Relaxed surfaces of RhSc6N4 (I4/mmm)

Miller indices refer to the conventional cell with roughly a = 3.2 Å, c = 28.7 Å. A slab's termination, or an adsorbate's site, needn't be the most stable one. Unless it was free, the lattice is the bulk crystal's, which may come from another functional.

A (001) slab (4 N, 1 Rh and 6 Sc atoms), relaxed in r2SCAN with the first 4 atoms held:
11
Lattice="3.2071 0 0 0 3.2071 0 0 0 27.078" pbc="T T F"
N 0 0 12.751
Sc 1.604 1.604 12.926
Sc 0 0 15.096
N 1.604 1.604 15.056
Sc 0 0 7.482
Rh 1.604 1.604 8.975
Sc 0 0 10.583
N 0 0 17.307
Sc 1.604 1.604 17.323
Sc 0 0 19.483
N 1.604 1.604 19.497

A (110) slab (20 N, 5 Rh and 30 Sc atoms), relaxed in r2SCAN:
55
Lattice="4.5355 0 0 -2.2677 14.3412 0 0 0 23.9709" pbc="T T F"
Sc 2.268 1.616 7.275
Sc 0 12.725 7.275
Rh 0 0 7.509
N 2.268 3.745 7.498
Sc 0 3.95 7.547
N 0 6.048 7.52
N 2.268 8.293 7.52
Sc 2.268 10.391 7.547
N 0 10.596 7.498
Sc 2.268 6.085 7.571
Sc 0 8.256 7.571
Rh 2.268 0 9.64
Sc 0 1.534 9.635
Sc 2.268 12.808 9.635
N 0 3.747 9.699
Sc 2.268 3.867 9.728
N 2.268 6.032 9.721
N 0 8.309 9.721
Sc 0 10.474 9.728
N 2.268 10.594 9.699
Sc 0 6.069 9.769
Sc 2.268 8.272 9.769
Rh 0 0 11.985
Sc 2.268 1.531 11.985
N 2.268 3.713 11.985
Sc 0 3.864 11.985
N 0 6.025 11.985
Sc 2.268 6.059 11.985
Sc 0 8.282 11.985
N 2.268 8.317 11.985
Sc 2.268 10.477 11.985
N 0 10.628 11.985
Sc 0 12.81 11.985
Sc 2.268 3.867 14.243
Sc 0 6.069 14.202
Sc 2.268 8.272 14.202
Sc 0 10.474 14.243
Rh 2.268 0 14.331
Sc 0 1.534 14.336
N 0 3.747 14.272
N 2.268 6.032 14.25
N 0 8.309 14.25
N 2.268 10.594 14.272
Sc 2.268 12.808 14.336
Sc 0 3.95 16.424
Sc 2.268 6.085 16.4
Sc 0 8.256 16.4
Sc 2.268 10.391 16.424
Rh 0 0 16.462
N 2.268 3.745 16.473
N 0 6.048 16.451
N 2.268 8.293 16.451
N 0 10.596 16.473
Sc 2.268 1.616 16.696
Sc 0 12.725 16.696

A (112) slab (40 N, 10 Rh and 60 Sc atoms), relaxed in r2SCAN:
110
Lattice="9.0709 0 0 0 14.5193 0 0 0 26.0995" pbc="T T F"
Rh 0.007 0.708 7.591
Sc 2.333 1.628 7.632
Sc 6.746 1.627 7.633
N 2.286 3.669 8.13
N 6.789 3.668 8.129
Sc 0.002 3.792 8.183
Sc 4.537 3.896 8.206
N 0.001 5.924 8.468
Sc 2.253 5.963 8.528
N 4.537 5.958 8.477
Sc 6.821 5.963 8.527
Sc 0.001 8.111 8.844
Sc 4.536 8.118 8.845
N 2.265 8.166 8.801
N 6.808 8.166 8.801
Sc 2.263 10.237 9.135
Sc 6.809 10.237 9.135
N 0 10.465 9.112
N 4.536 10.469 9.114
Sc 0 12.612 9.15
Sc 4.536 12.599 9.165
Rh 6.793 14.207 9.649
Rh 2.282 14.209 9.65
Sc 4.538 1.135 9.894
Sc 0.001 1.184 9.956
N 4.536 3.34 10.298
N 0.001 3.35 10.301
Sc 2.279 3.457 10.344
Sc 6.794 3.458 10.344
N 2.269 5.598 10.647
N 6.804 5.599 10.647
Sc 0.001 5.617 10.692
Sc 4.536 5.632 10.703
Sc 2.266 7.805 11.02
Sc 6.806 7.803 11.018
N 0.001 7.851 10.976
N 4.536 7.855 10.978
Sc 0 9.999 11.308
Sc 4.535 9.998 11.31
N 2.267 10.121 11.296
N 6.804 10.119 11.294
Sc 2.266 12.308 11.569
Sc 6.805 12.309 11.573
Rh 0.003 13.757 11.898
Rh 4.533 13.78 11.872
Sc 2.272 0.79 12.189
Sc 6.8 0.795 12.184
N 2.269 2.956 12.541
N 6.803 2.959 12.541
Sc 0 3.112 12.565
Sc 4.536 3.105 12.556
N 0 5.242 12.883
N 4.536 5.242 12.884
Sc 2.268 5.274 12.888
Sc 6.803 5.275 12.89
Sc 0 7.473 13.21
N 2.267 7.506 13.216
Sc 4.535 7.474 13.211
N 6.803 7.507 13.216
Sc 2.267 9.644 13.543
Sc 6.803 9.636 13.535
N 0 9.789 13.558
N 4.535 9.792 13.559
Sc 0.003 11.953 13.915
Sc 4.531 11.958 13.91
Rh 2.271 13.488 14.227
Rh 6.8 13.511 14.201
Sc 4.537 0.44 14.53
Sc 9.069 0.44 14.527
N 4.536 2.627 14.804
N 9.07 2.629 14.805
Sc 6.803 2.749 14.791
Sc 2.268 2.751 14.79
N 2.268 4.894 15.121
Sc 4.537 4.944 15.079
N 6.803 4.898 15.124
Sc 9.068 4.945 15.081
Sc 2.267 7.116 15.396
Sc 6.802 7.131 15.408
N -0.001 7.15 15.453
N 4.535 7.15 15.453
Sc 0.009 9.29 15.755
Sc 4.524 9.292 15.755
N 2.267 9.409 15.802
N 6.802 9.398 15.798
Sc 6.802 11.565 16.144
Sc 2.265 11.613 16.205
Rh 4.522 13.059 16.449
Rh 0.01 13.061 16.45
Sc 2.267 0.149 16.935
Sc 6.803 0.137 16.949
N 2.268 2.279 16.985
N 6.803 2.283 16.988
Sc 4.54 2.511 16.964
Sc 9.065 2.512 16.964
Sc 2.267 4.631 17.254
N 4.538 4.582 17.298
Sc 6.802 4.638 17.255
N 9.067 4.582 17.299
N 2.266 6.79 17.623
Sc 4.551 6.785 17.572
N 6.802 6.824 17.632
Sc 9.053 6.785 17.572
Sc 2.266 8.852 17.894
Sc 6.801 8.957 17.916
N 0.014 9.081 17.97
N 4.517 9.079 17.97
Sc 0.057 11.122 18.466
Sc 4.471 11.12 18.468
Rh 6.796 12.04 18.509

A (114) slab (20 N, 5 Rh and 30 Sc atoms), relaxed in r2SCAN:
55
Lattice="4.5355 0 0 2.2677 15.0412 0 0 0 26.9268" pbc="T T F"
Sc 2.268 0.437 7.313
N 2.268 2.276 8.147
Sc 4.535 2.445 8.287
N 4.535 4.427 8.885
Sc 2.268 4.444 8.954
Rh 4.535 13.637 9.178
Sc 2.268 14.495 9.521
Sc 4.535 6.505 9.602
N 2.268 6.551 9.563
N 4.535 1.548 10.249
Sc 2.268 8.535 10.222
N 4.535 8.739 10.225
Sc 2.268 1.613 10.318
Sc 4.535 10.833 10.581
N 2.268 3.713 10.967
Sc 4.535 3.738 11.032
Rh 2.268 12.288 11.279
Sc 2.268 5.836 11.697
N 4.535 5.888 11.661
Sc 4.535 13.759 11.745
Sc 4.535 7.948 12.33
N 2.268 8.07 12.335
N 2.268 0.818 12.417
Sc 4.535 0.952 12.458
Sc 2.268 10.19 12.953
Sc 2.268 3.039 13.121
N 4.535 3.01 13.115
Rh 4.535 11.622 13.463
N 2.268 5.193 13.812
Sc 4.535 5.164 13.806
Sc 2.268 13.055 13.974
Sc 2.268 7.251 14.469
N 4.535 7.385 14.51
N 4.535 0.134 14.592
Sc 2.268 0.256 14.597
Sc 4.535 2.368 15.23
Sc 4.535 9.486 15.182
N 2.268 2.316 15.266
Rh 2.268 10.957 15.647
Sc 2.268 4.465 15.895
N 4.535 4.49 15.96
Sc 4.535 12.411 16.346
Sc 4.535 6.59 16.609
N 2.268 6.655 16.678
N 4.535 14.506 16.702
Sc 2.268 14.71 16.705
Sc 2.268 1.699 17.325
N 4.535 1.652 17.364
Sc 2.268 8.75 17.406
Rh 4.535 9.607 17.749
N 2.268 3.776 18.042
Sc 4.535 3.76 17.973
Sc 2.268 5.758 18.64
N 4.535 5.927 18.78
Sc 4.535 7.766 19.614
